Relaxed structures from a DFT study of gaseous Sr(C5Me5); name: (pentamethylcyclopentadienyl)strontium

They can include metastable forms and fragments. An ion may have rearranged or come apart. Learned potentials proposed many of the starting structures.

The neutral form of Sr(C5Me5) (10 C, 15 H and 1 Sr atoms, doublet), relaxed in ωB97X-D3(BJ):
26
pbc="F F F"
Sr -0.199 -1.395 -1.958
C -0.544 -2.084 1.658
C -0.244 -0.939 0.726
C 1.05 -0.525 0.299
C 2.358 -1.156 0.702
C 0.896 0.635 -0.511
C 2.012 1.446 -1.117
C -0.493 0.938 -0.586
C -1.104 2.125 -1.285
C -1.198 -0.035 0.178
C -2.683 -0.056 0.429
H 0.193 -2.898 1.562
H -0.527 -1.761 2.714
H -1.54 -2.516 1.473
H 3.134 -1.023 -0.069
H 2.752 -0.71 1.632
H 2.255 -2.237 0.885
H 2.363 2.231 -0.424
H 2.888 0.824 -1.363
H 1.698 1.955 -2.042
H -1.164 3.001 -0.615
H -0.514 2.436 -2.162
H -2.129 1.918 -1.632
H -2.951 0.536 1.322
H -3.251 0.367 -0.415
H -3.058 -1.078 0.6

The cation of Sr(C5Me5) (10 C, 15 H and 1 Sr atoms, charge +1, singlet), relaxed in ωB97X-D3(BJ):
26
pbc="F F F"
Sr 1.353 0.206 -1.867
C 2.122 -0.646 1.574
C 0.968 -0.285 0.674
C 0.136 -1.206 -0.03
C 0.258 -2.708 -0.005
C -0.887 -0.46 -0.689
C -2.032 -1.039 -1.48
C -0.687 0.921 -0.391
C -1.584 2.056 -0.812
C 0.459 1.029 0.451
C 0.982 2.298 1.074
H 1.775 -0.814 2.607
H 2.625 -1.573 1.258
H 2.88 0.152 1.623
H -0.13 -3.174 -0.924
H -0.323 -3.132 0.831
H 1.298 -3.041 0.133
H -2.883 -1.274 -0.819
H -1.759 -1.979 -1.985
H -2.409 -0.34 -2.242
H -1.038 3.009 -0.906
H -2.088 1.858 -1.771
H -2.38 2.222 -0.067
H 0.491 2.488 2.043
H 0.79 3.182 0.447
H 2.064 2.251 1.274

The anion of Sr(C5Me5) (10 C, 15 H and 1 Sr atoms, charge -1, singlet), relaxed in ωB97X-D3(BJ):
26
pbc="F F F"
Sr 0.3 1.982 1.521
C -2.703 0.272 0.008
C -1.203 0.128 0.009
C -0.442 -0.674 0.903
C -0.994 -1.527 2.016
C 0.924 -0.585 0.518
C 2.072 -1.328 1.151
C 1.007 0.271 -0.614
C 2.257 0.594 -1.39
C -0.308 0.712 -0.929
C -0.694 1.583 -2.096
H -3.122 0.182 1.023
H -3.191 -0.5 -0.616
H -3.019 1.253 -0.383
H -0.271 -1.641 2.839
H -1.252 -2.544 1.665
H -1.908 -1.091 2.449
H 3.019 -0.773 1.058
H 2.228 -2.32 0.684
H 1.904 -1.499 2.226
H 2.44 -0.136 -2.201
H 3.15 0.592 -0.744
H 2.202 1.591 -1.857
H 0.108 2.291 -2.36
H -0.912 0.986 -3.002
H -1.592 2.183 -1.878
